Relaxed structures from a DFT study of aniline adsorbed on hydroxylated monoclinic HfO2(-111), with 2.3 terminal OH, 2.3 bridging OH and 2.3 H2O per nm²

They can include metastable forms and reference structures, such as a clean host or a free molecule. Learned potentials proposed many of the starting structures, and made any amorphous part.

A slab (C6H31Hf36NO84), relaxed in r2SCAN+rVV10 with the first 54 atoms held:
158
Lattice="11.8704 0 0 -4.9449 11.0328 0 0 0 32" pbc="T T F"
H 5.781 0.335 5.001
H 0.175 4.016 5.002
H 6.436 7.677 5
H 2.74 1.61 5.149
H 3.403 8.965 5.148
O 3.085 2.509 5.249
H 2.27 3.106 5.204
H 9.008 5.277 5.155
O -2.521 6.178 5.25
H 8.532 6.772 5.204
O 3.746 9.864 5.249
H 2.93 10.46 5.204
O 6.57 0.337 5.549
O 7.226 7.679 5.548
O 0.965 4.016 5.55
H 7.351 2.435 5.778
H 1.745 6.111 5.779
H -3.86 9.795 5.774
O 7.866 3.129 6.224
O 2.26 6.805 6.224
O -3.345 10.486 6.223
O 10.631 0.476 6.784
O 5.026 4.154 6.785
O -0.58 7.831 6.784
O 4.208 0.469 6.934
O -1.397 4.146 6.936
O 4.867 7.824 6.936
Hf 9.511 2.274 7.338
Hf 3.906 5.952 7.338
Hf -1.699 9.63 7.337
Hf 3.778 2.548 7.42
Hf -1.828 6.225 7.42
Hf 4.438 9.903 7.42
O 8.237 0.675 7.487
O 2.632 4.353 7.487
O -2.974 8.031 7.483
Hf 6.253 0.118 7.598
O 1.75 1.951 7.561
Hf 0.649 3.796 7.598
O 8.016 5.628 7.565
Hf 6.913 7.473 7.598
O 2.41 9.307 7.561
Hf 0.501 0.396 7.899
Hf 6.766 4.074 7.9
Hf 1.161 7.751 7.899
O 5.815 2.093 8.199
O 0.21 5.771 8.199
O 6.476 9.449 8.198
O -0.583 2.231 8.48
O 5.682 5.909 8.48
O 0.077 9.586 8.479
O 8.479 3.11 8.806
O 2.873 6.789 8.806
O -2.731 10.466 8.805
O 3.739 2.843 9.458
O -1.869 6.513 9.459
O 4.396 10.2 9.46
O 6.619 0.161 9.841
O 1.01 3.841 9.844
O 7.277 7.513 9.837
O 0.203 0.294 10.024
O 6.471 3.968 10.021
O 0.865 7.645 10.02
Hf 5.463 1.994 10.36
Hf -0.142 5.667 10.356
Hf 6.121 9.351 10.358
O 4.209 0.413 10.615
O -1.398 4.09 10.621
Hf 5.998 5.966 10.614
O 4.866 7.769 10.611
Hf 0.395 9.644 10.615
Hf -0.269 2.296 10.651
O 9.644 1.68 10.815
Hf 8.515 3.48 10.817
O 4.036 5.363 10.803
Hf 2.904 7.163 10.808
O -1.567 9.034 10.796
Hf -2.702 10.839 10.803
Hf 8.392 0.098 11.039
Hf 2.788 3.778 11.034
Hf -2.82 7.457 11.028
O 1.777 1.805 11.384
O 8.034 5.475 11.398
O 2.432 9.156 11.398
O 7.238 1.94 11.577
O 1.623 5.615 11.582
O -3.982 9.294 11.564
O 4.521 2.942 11.931
O -1.082 6.612 11.935
O 5.175 10.284 11.94
O 6.002 6.299 12.629
O 0.401 9.96 12.63
O -0.261 2.616 12.672
O 3.22 7.213 12.942
O -2.378 10.874 12.931
O 8.843 3.54 12.978
O 2.438 3.67 13.182
O -3.18 7.363 13.157
O 3.089 11.02 13.183
Hf 1.481 1.681 13.504
Hf 7.733 5.376 13.518
Hf 2.136 9.05 13.529
O 5.602 1.401 13.843
Hf 7.596 1.953 13.803
Hf 1.986 5.632 13.794
Hf -3.622 9.31 13.789
O 0.24 0.118 13.884
O 6.506 3.808 13.904
O -0.006 5.078 13.939
Hf -1.135 6.91 13.95
O 0.901 7.484 13.893
O 6.26 8.756 13.886
Hf 4.471 3.21 13.966
Hf 5.126 10.57 13.972
Hf 4.984 7.17 14.095
Hf -0.611 10.85 14.089
Hf -1.29 3.501 14.208
O 9.633 1.593 14.502
O 4.02 5.294 14.493
O -1.582 8.965 14.498
O 3.236 1.607 14.616
O -2.406 5.367 14.606
O 3.88 8.973 14.641
O 0.518 2.607 15.172
O 6.652 6.359 15.197
O 1.048 10.027 15.19
H 1.054 3.326 15.551
H 7.157 7.105 15.576
H 1.559 10.758 15.595
O 7.194 1.579 15.816
O -3.96 8.972 15.839
O 1.662 5.371 15.865
H 11.2 0.42 16.187
H 5.914 2.515 16.177
O 5.125 3.153 16.151
H 0.437 6.326 16.165
O -0.438 6.851 16.178
H 6.625 9.939 16.194
O 5.843 10.576 16.169
H 5.527 4.021 16.296
H -0.186 7.77 16.342
H 7.94 1.623 16.424
H 2.473 5.403 16.382
H -3.156 8.982 16.366
N -1.357 3.88 16.639
H -1.155 4.879 16.641
H -0.54 3.377 16.965
H 8.421 5.465 17.015
C 9.384 3.603 17.459
C 8.353 4.533 17.561
H 10.105 1.667 18.063
C 9.302 2.392 18.144
C 7.25 4.248 18.354
H 6.455 4.982 18.437
C 8.19 2.116 18.932
C 7.159 3.041 19.039
H 8.132 1.171 19.457
H 6.291 2.823 19.648

A slab (C6H31Hf36NO84), relaxed in r2SCAN+rVV10 with the first 54 atoms held:
158
Lattice="11.8704 0 0 -4.9449 11.0328 0 0 0 32" pbc="T T F"
H 5.781 0.335 5.001
H 0.175 4.016 5.002
H 6.436 7.677 5
H 2.74 1.61 5.149
H 3.403 8.965 5.148
O 3.085 2.509 5.249
H 2.27 3.106 5.204
H 9.008 5.277 5.155
O -2.521 6.178 5.25
H 8.532 6.772 5.204
O 3.746 9.864 5.249
H 2.93 10.46 5.204
O 6.57 0.337 5.549
O 7.226 7.679 5.548
O 0.965 4.016 5.55
H 7.351 2.435 5.778
H 1.745 6.111 5.779
H -3.86 9.795 5.774
O 7.866 3.129 6.224
O 2.26 6.805 6.224
O -3.345 10.486 6.223
O 10.631 0.476 6.784
O 5.026 4.154 6.785
O -0.58 7.831 6.784
O 4.208 0.469 6.934
O -1.397 4.146 6.936
O 4.867 7.824 6.936
Hf 9.511 2.274 7.338
Hf 3.906 5.952 7.338
Hf -1.699 9.63 7.337
Hf 3.778 2.548 7.42
Hf -1.828 6.225 7.42
Hf 4.438 9.903 7.42
O 8.237 0.675 7.487
O 2.632 4.353 7.487
O -2.974 8.031 7.483
Hf 6.253 0.118 7.598
O 1.75 1.951 7.561
Hf 0.649 3.796 7.598
O 8.016 5.628 7.565
Hf 6.913 7.473 7.598
O 2.41 9.307 7.561
Hf 0.501 0.396 7.899
Hf 6.766 4.074 7.9
Hf 1.161 7.751 7.899
O 5.815 2.093 8.199
O 0.21 5.771 8.199
O 6.476 9.449 8.198
O -0.583 2.231 8.48
O 5.682 5.909 8.48
O 0.077 9.586 8.479
O 8.479 3.11 8.806
O 2.873 6.789 8.806
O -2.731 10.466 8.805
O 3.735 2.845 9.46
O -1.866 6.522 9.458
O 4.396 10.19 9.459
O 6.616 0.157 9.837
O 1.014 3.838 9.841
O 7.275 7.519 9.844
O 0.206 0.289 10.02
O 6.468 3.972 10.024
O 0.865 7.646 10.021
Hf 5.46 1.996 10.358
Hf -0.142 5.672 10.36
Hf 6.124 9.345 10.356
O 4.206 0.414 10.61
Hf -0.265 2.289 10.615
O -1.396 4.091 10.615
O 4.868 7.768 10.622
Hf 0.393 9.643 10.614
Hf 5.996 5.974 10.651
O 9.643 1.679 10.797
Hf 8.509 3.484 10.803
O 4.039 5.358 10.815
Hf 2.91 7.158 10.818
O -1.569 9.04 10.803
Hf -2.701 10.841 10.808
Hf 8.39 0.102 11.028
Hf 2.787 3.776 11.039
Hf -2.817 7.455 11.035
O 1.772 1.802 11.398
O 8.042 5.483 11.384
O 2.429 9.152 11.398
O 7.229 1.939 11.563
O 1.632 5.618 11.577
O -3.982 9.292 11.582
O 4.515 2.929 11.94
O -1.084 6.62 11.931
O 5.184 10.289 11.935
O -0.259 2.605 12.63
O 0.396 9.977 12.629
O 6.004 6.294 12.672
O 8.833 3.519 12.931
O -2.385 10.891 12.942
O 3.238 7.218 12.978
O 8.03 0.008 13.157
O 2.429 3.665 13.183
O -3.167 7.348 13.182
Hf 1.476 1.695 13.529
Hf 7.746 5.359 13.504
Hf 2.128 9.054 13.518
Hf 7.588 1.955 13.789
O -0.003 5.078 13.843
Hf 1.991 5.631 13.803
Hf -3.619 9.31 13.794
O 0.241 0.129 13.892
O 5.6 1.401 13.886
O 6.506 3.796 13.884
O 0.901 7.486 13.903
O 6.26 8.756 13.94
Hf 5.13 10.588 13.95
Hf 4.465 3.216 13.972
Hf -1.135 6.888 13.966
Hf -1.271 3.495 14.089
Hf -0.621 10.848 14.094
Hf 4.975 7.179 14.209
O 9.629 1.61 14.498
O 4.028 5.27 14.502
O -1.585 8.972 14.493
O 3.22 1.618 14.641
O -2.369 5.285 14.617
O 3.859 9.045 14.605
O 0.388 2.671 15.191
O 6.784 6.285 15.173
O 1.047 10.037 15.197
H 0.899 3.402 15.595
H 7.319 7.003 15.552
H 1.552 10.784 15.576
O 7.25 1.616 15.839
O 1.589 5.258 15.817
O -3.942 9.05 15.865
H 5.964 2.583 16.194
O 5.183 3.221 16.169
H 5.594 4.097 16.189
H 0.309 6.194 16.177
O -0.48 6.831 16.151
H 6.703 10.005 16.164
O 5.827 10.53 16.178
H 11.024 0.416 16.341
H -0.079 7.699 16.297
H 8.054 1.626 16.366
H 2.335 5.303 16.425
H -3.132 9.082 16.382
N 4.909 7.558 16.639
H 5.117 8.555 16.641
H 5.723 7.049 16.965
H 2.825 9.154 17.009
C 3.778 7.288 17.458
C 2.751 8.224 17.558
H 4.488 5.35 18.069
C 3.689 6.079 18.147
C 1.646 7.946 18.35
H 0.855 8.684 18.43
C 2.574 5.811 18.934
C 1.548 6.742 19.038
H 2.511 4.867 19.461
H 0.678 6.529 19.646

A slab (C6H31Hf36NO84), relaxed in r2SCAN+rVV10 with the first 54 atoms held:
158
Lattice="11.8704 0 0 -4.9449 11.0328 0 0 0 32" pbc="T T F"
H 5.781 0.335 5.001
H 0.175 4.016 5.002
H 6.436 7.677 5
H 2.74 1.61 5.149
H 3.403 8.965 5.148
O 3.085 2.509 5.249
H 2.27 3.106 5.204
H 9.008 5.277 5.155
O -2.521 6.178 5.25
H 8.532 6.772 5.204
O 3.746 9.864 5.249
H 2.93 10.46 5.204
O 6.57 0.337 5.549
O 7.226 7.679 5.548
O 0.965 4.016 5.55
H 7.351 2.435 5.778
H 1.745 6.111 5.779
H -3.86 9.795 5.774
O 7.866 3.129 6.224
O 2.26 6.805 6.224
O -3.345 10.486 6.223
O 10.631 0.476 6.784
O 5.026 4.154 6.785
O -0.58 7.831 6.784
O 4.208 0.469 6.934
O -1.397 4.146 6.936
O 4.867 7.824 6.936
Hf 9.511 2.274 7.338
Hf 3.906 5.952 7.338
Hf -1.699 9.63 7.337
Hf 3.778 2.548 7.42
Hf -1.828 6.225 7.42
Hf 4.438 9.903 7.42
O 8.237 0.675 7.487
O 2.632 4.353 7.487
O -2.974 8.031 7.483
Hf 6.253 0.118 7.598
O 1.75 1.951 7.561
Hf 0.649 3.796 7.598
O 8.016 5.628 7.565
Hf 6.913 7.473 7.598
O 2.41 9.307 7.561
Hf 0.501 0.396 7.899
Hf 6.766 4.074 7.9
Hf 1.161 7.751 7.899
O 5.815 2.093 8.199
O 0.21 5.771 8.199
O 6.476 9.449 8.198
O -0.583 2.231 8.48
O 5.682 5.909 8.48
O 0.077 9.586 8.479
O 8.479 3.11 8.806
O 2.873 6.789 8.806
O -2.731 10.466 8.805
O 3.736 2.846 9.461
O -1.864 6.523 9.458
O 4.396 10.193 9.458
O 6.616 0.158 9.837
O 1.016 3.839 9.842
O 7.276 7.52 9.842
O 0.206 0.29 10.021
O 6.467 3.971 10.024
O 0.866 7.645 10.022
Hf 5.459 1.996 10.361
Hf -0.14 5.671 10.359
Hf 6.122 9.346 10.356
O 4.205 0.412 10.609
Hf -0.264 2.291 10.615
O -1.396 4.091 10.611
Hf 5.997 5.973 10.646
O 4.867 7.768 10.618
Hf 0.393 9.644 10.614
O 9.645 1.681 10.799
Hf 8.509 3.484 10.803
O 4.039 5.358 10.814
Hf 2.911 7.158 10.818
O -1.569 9.038 10.804
Hf -2.701 10.838 10.808
Hf 8.389 0.105 11.028
Hf 2.79 3.775 11.043
Hf -2.818 7.455 11.034
O 1.773 1.8 11.398
O 8.042 5.483 11.38
O 2.429 9.154 11.396
O 7.229 1.94 11.564
O 1.633 5.618 11.58
O -3.984 9.291 11.582
O 4.514 2.925 11.944
O -1.084 6.612 11.935
O 5.181 10.292 11.933
O -0.253 2.621 12.628
O 0.396 9.979 12.63
O 6.004 6.291 12.665
O 8.835 3.524 12.931
O -2.385 10.883 12.939
O 3.244 7.222 12.979
O 8.029 0.009 13.159
O 2.431 3.668 13.191
O -3.165 7.351 13.178
Hf 1.48 1.693 13.523
Hf 7.746 5.359 13.501
Hf 2.13 9.055 13.515
Hf 7.587 1.959 13.796
Hf 1.998 5.636 13.804
Hf -3.625 9.309 13.795
O 0.241 0.13 13.888
O 5.603 1.397 13.898
O 6.504 3.795 13.882
O 0.006 5.084 13.876
O 0.899 7.489 13.89
O 6.252 8.766 13.928
Hf 5.123 10.592 13.949
Hf 4.472 3.219 13.985
Hf -1.134 6.89 13.965
Hf -1.271 3.498 14.088
Hf -0.622 10.848 14.097
Hf 4.992 7.174 14.207
O 9.633 1.617 14.487
O 4.031 5.272 14.509
O -1.595 8.973 14.503
O 3.214 1.609 14.629
O -2.367 5.291 14.619
O 3.854 9.048 14.619
O 6.794 6.303 15.14
O 0.381 2.657 15.197
O 1.04 10.012 15.201
H 7.326 7.016 15.531
H 0.896 3.373 15.615
H 1.553 10.737 15.606
O 7.265 1.641 15.845
O 1.631 5.329 15.84
O -3.975 9.009 15.872
H 11.073 0.514 16.238
H 5.945 2.552 16.202
O 5.102 3.103 16.169
H 0.347 6.284 16.189
O -0.453 6.902 16.165
H -0.082 7.794 16.234
H 6.666 10.075 16.179
O 5.825 10.629 16.172
H 8.07 1.647 16.37
H 2.412 5.309 16.403
H -3.163 9.028 16.388
H 5.342 3.984 16.491
N 4.974 7.667 16.625
H 5.906 8.075 16.699
H 4.303 8.429 16.662
C 4.746 6.677 17.615
H 6.783 5.995 17.662
H 2.662 7.155 17.804
C 5.784 5.854 18.054
C 3.463 6.499 18.128
C 5.525 4.853 18.983
C 3.213 5.488 19.048
H 6.337 4.217 19.316
H 2.207 5.354 19.429
C 4.24 4.657 19.476
H 4.044 3.867 20.189

A slab (C6H31Hf36NO84), relaxed in r2SCAN+rVV10 with the first 54 atoms held:
158
Lattice="11.8704 0 0 -4.9449 11.0328 0 0 0 32" pbc="T T F"
H 5.781 0.335 5.001
H 0.175 4.016 5.002
H 6.436 7.677 5
H 2.74 1.61 5.149
H 3.403 8.965 5.148
O 3.085 2.509 5.249
H 2.27 3.106 5.204
H 9.008 5.277 5.155
O -2.521 6.178 5.25
H 8.532 6.772 5.204
O 3.746 9.864 5.249
H 2.93 10.46 5.204
O 6.57 0.337 5.549
O 7.226 7.679 5.548
O 0.965 4.016 5.55
H 7.351 2.435 5.778
H 1.745 6.111 5.779
H -3.86 9.795 5.774
O 7.866 3.129 6.224
O 2.26 6.805 6.224
O -3.345 10.486 6.223
O 10.631 0.476 6.784
O 5.026 4.154 6.785
O -0.58 7.831 6.784
O 4.208 0.469 6.934
O -1.397 4.146 6.936
O 4.867 7.824 6.936
Hf 9.511 2.274 7.338
Hf 3.906 5.952 7.338
Hf -1.699 9.63 7.337
Hf 3.778 2.548 7.42
Hf -1.828 6.225 7.42
Hf 4.438 9.903 7.42
O 8.237 0.675 7.487
O 2.632 4.353 7.487
O -2.974 8.031 7.483
Hf 6.253 0.118 7.598
O 1.75 1.951 7.561
Hf 0.649 3.796 7.598
O 8.016 5.628 7.565
Hf 6.913 7.473 7.598
O 2.41 9.307 7.561
Hf 0.501 0.396 7.899
Hf 6.766 4.074 7.9
Hf 1.161 7.751 7.899
O 5.815 2.093 8.199
O 0.21 5.771 8.199
O 6.476 9.449 8.198
O -0.583 2.231 8.48
O 5.682 5.909 8.48
O 0.077 9.586 8.479
O 8.479 3.11 8.806
O 2.873 6.789 8.806
O -2.731 10.466 8.805
O 3.741 2.844 9.458
O -1.869 6.516 9.458
O 4.396 10.201 9.461
O 6.62 0.161 9.842
O 1.011 3.842 9.842
O 7.276 7.513 9.837
O 0.202 0.293 10.023
O 6.471 3.967 10.022
O 0.865 7.645 10.021
Hf 5.465 1.993 10.359
Hf -0.143 5.669 10.356
Hf 6.12 9.352 10.361
O 4.209 0.413 10.61
Hf -0.268 2.296 10.646
O -1.398 4.091 10.618
Hf 5.998 5.966 10.615
O 4.865 7.767 10.61
Hf 0.396 9.646 10.615
O 9.644 1.68 10.815
Hf 8.516 3.481 10.818
O 4.037 5.36 10.804
Hf 2.904 7.161 10.809
O -1.566 9.036 10.799
Hf -2.702 10.839 10.803
Hf 8.395 0.097 11.043
Hf 2.788 3.777 11.033
Hf -2.821 7.46 11.028
O 1.777 1.806 11.38
O 8.034 5.476 11.396
O 2.433 9.155 11.398
O 7.238 1.94 11.58
O 1.621 5.613 11.582
O -3.981 9.295 11.564
O 4.521 2.934 11.935
O -1.085 6.614 11.933
O 5.174 10.28 11.944
O 6.001 6.301 12.631
O 0.408 9.976 12.628
O -0.262 2.614 12.664
O 3.22 7.205 12.939
O -2.375 10.879 12.931
O 8.849 3.544 12.979
O 2.44 3.673 13.178
O -3.181 7.364 13.16
O 3.091 11.023 13.19
Hf 1.481 1.681 13.501
Hf 7.736 5.377 13.514
Hf 2.14 9.048 13.523
Hf 7.603 1.958 13.803
Hf 1.98 5.631 13.795
Hf -3.623 9.314 13.796
O 0.239 0.117 13.881
O 5.611 1.406 13.876
O 6.504 3.811 13.889
O -0.014 5.088 13.928
Hf -1.142 6.914 13.949
O 0.901 7.484 13.887
O 6.263 8.752 13.9
Hf 4.471 3.212 13.965
Hf 5.133 10.574 13.985
Hf 4.983 7.17 14.098
Hf -0.611 10.853 14.088
Hf -1.273 3.496 14.207
O 9.636 1.594 14.508
O 4.011 5.295 14.503
O -1.578 8.972 14.487
O 3.238 1.613 14.619
O 9.459 5.37 14.62
O 3.874 8.964 14.629
O 0.528 2.625 15.14
O 6.645 6.333 15.202
O 1.041 10.012 15.197
H 1.061 3.338 15.53
H 7.158 7.057 15.607
H 1.555 10.728 15.615
O 7.237 1.649 15.84
O -3.945 8.999 15.846
O 1.63 5.33 15.872
H 5.953 2.606 16.189
O 5.153 3.223 16.165
H 5.523 4.115 16.233
H 0.401 6.397 16.179
O -0.44 6.95 16.172
H -0.138 7.868 16.239
H 6.605 9.908 16.202
O 5.762 10.459 16.169
H 8.019 1.627 16.401
H 2.442 5.348 16.388
H -3.139 9.006 16.37
H 10.947 0.306 16.493
N -1.294 3.985 16.627
H -0.365 4.396 16.699
H -1.97 4.742 16.664
C 10.356 2.992 17.616
H 0.526 2.321 17.655
H 8.269 3.458 17.812
C -0.471 2.175 18.051
C 9.075 2.806 18.133
C 11.148 1.17 18.979
C 8.833 1.792 19.051
H 0.094 0.538 19.307
H 7.83 1.652 19.435
C 9.866 0.966 19.475
H 9.676 0.173 20.187

A slab (C6H31Hf36NO84), relaxed in r2SCAN+rVV10 with the first 54 atoms held:
158
Lattice="11.8704 0 0 -4.9449 11.0328 0 0 0 32" pbc="T T F"
H 5.781 0.335 5.001
H 0.175 4.016 5.002
H 6.436 7.677 5
H 2.74 1.61 5.149
H 3.403 8.965 5.148
O 3.085 2.509 5.249
H 2.27 3.106 5.204
H 9.008 5.277 5.155
O -2.521 6.178 5.25
H 8.532 6.772 5.204
O 3.746 9.864 5.249
H 2.93 10.46 5.204
O 6.57 0.337 5.549
O 7.226 7.679 5.548
O 0.965 4.016 5.55
H 7.351 2.435 5.778
H 1.745 6.111 5.779
H -3.86 9.795 5.774
O 7.866 3.129 6.224
O 2.26 6.805 6.224
O -3.345 10.486 6.223
O 10.631 0.476 6.784
O 5.026 4.154 6.785
O -0.58 7.831 6.784
O 4.208 0.469 6.934
O -1.397 4.146 6.936
O 4.867 7.824 6.936
Hf 9.511 2.274 7.338
Hf 3.906 5.952 7.338
Hf -1.699 9.63 7.337
Hf 3.778 2.548 7.42
Hf -1.828 6.225 7.42
Hf 4.438 9.903 7.42
O 8.237 0.675 7.487
O 2.632 4.353 7.487
O -2.974 8.031 7.483
Hf 6.253 0.118 7.598
O 1.75 1.951 7.561
Hf 0.649 3.796 7.598
O 8.016 5.628 7.565
Hf 6.913 7.473 7.598
O 2.41 9.307 7.561
Hf 0.501 0.396 7.899
Hf 6.766 4.074 7.9
Hf 1.161 7.751 7.899
O 5.815 2.093 8.199
O 0.21 5.771 8.199
O 6.476 9.449 8.198
O -0.583 2.231 8.48
O 5.682 5.909 8.48
O 0.077 9.586 8.479
O 8.479 3.11 8.806
O 2.873 6.789 8.806
O -2.731 10.466 8.805
O 3.736 2.84 9.459
O -1.868 6.525 9.464
O 4.398 10.196 9.46
O 6.617 0.159 9.84
O 1.012 3.839 9.841
O 7.28 7.516 9.842
O 0.205 0.29 10.021
O 6.471 3.969 10.021
O 0.865 7.649 10.022
Hf 5.46 1.992 10.357
Hf -0.148 5.676 10.367
Hf 6.125 9.347 10.362
O 4.207 0.413 10.619
Hf -0.265 2.29 10.616
O -1.4 4.091 10.611
Hf 6.001 5.97 10.616
O 4.867 7.769 10.614
Hf 0.394 9.647 10.626
O 9.643 1.681 10.805
Hf 8.51 3.484 10.808
O 4.038 5.361 10.803
Hf 2.903 7.162 10.809
O -1.565 9.038 10.809
Hf -2.701 10.836 10.812
Hf 8.395 0.097 11.037
Hf 2.785 3.782 11.035
Hf -2.813 7.454 11.05
O 1.771 1.8 11.398
O 8.037 5.481 11.399
O 2.428 9.158 11.402
O 7.229 1.933 11.574
O 1.625 5.619 11.575
O -3.975 9.29 11.577
O 4.521 2.94 11.933
O 5.179 10.288 11.939
O -1.085 6.614 11.952
O -0.257 2.627 12.628
O 6.009 6.301 12.63
O 0.398 9.973 12.648
O 8.826 3.527 12.933
O 3.221 7.213 12.944
O -2.377 10.891 12.953
O 2.43 3.679 13.173
O -3.174 7.348 13.199
O 3.095 11.025 13.184
Hf 1.473 1.7 13.523
Hf 7.743 5.371 13.524
Hf 2.14 9.048 13.529
Hf 7.591 1.959 13.787
Hf 1.982 5.636 13.807
Hf -3.615 9.312 13.812
O 0.239 0.135 13.886
O 5.598 1.408 13.892
O 6.507 3.808 13.892
O -0.002 5.083 13.889
O 0.906 7.49 13.939
O 6.264 8.762 13.881
Hf 4.468 3.226 13.958
Hf -1.133 6.9 14.008
Hf 5.132 10.573 13.975
Hf -1.279 3.495 14.094
Hf 4.992 7.173 14.093
Hf -0.624 10.848 14.12
O 9.626 1.619 14.49
O 4.031 5.295 14.488
O -1.567 8.967 14.495
O 3.221 1.647 14.611
O 9.475 5.278 14.619
O 3.887 8.974 14.637
O 0.391 2.669 15.194
O 6.651 6.339 15.195
O 1.129 10.078 15.188
H 1.637 10.855 15.504
H 0.899 3.408 15.587
H 7.166 7.054 15.615
O 7.243 1.618 15.838
O 1.664 5.234 15.839
O -3.976 8.998 15.839
H 5.953 2.611 16.194
O 5.149 3.215 16.167
H 0.26 6.147 16.213
O -0.569 6.697 16.174
H 6.617 9.938 16.187
O 5.82 10.566 16.162
H 11.154 0.413 16.263
H 5.508 4.109 16.265
H 8.047 1.609 16.367
H 2.474 5.22 16.358
H -3.221 9.058 16.436
H -0.364 7.546 16.651
H 4.632 0.46 16.797
H 0.738 9.383 17.002
H 2.591 1.782 17.081
C 3.781 0.028 17.32
C 2.645 0.801 17.535
N 0.052 8.96 17.623
C -1.058 9.783 17.879
C 1.608 0.321 18.323
H 0.728 0.928 18.498
H 0.465 8.56 18.454
C -2.11 9.302 18.665
C -3.231 10.088 18.892
H -2.044 8.303 19.084
H -4.037 9.698 19.502
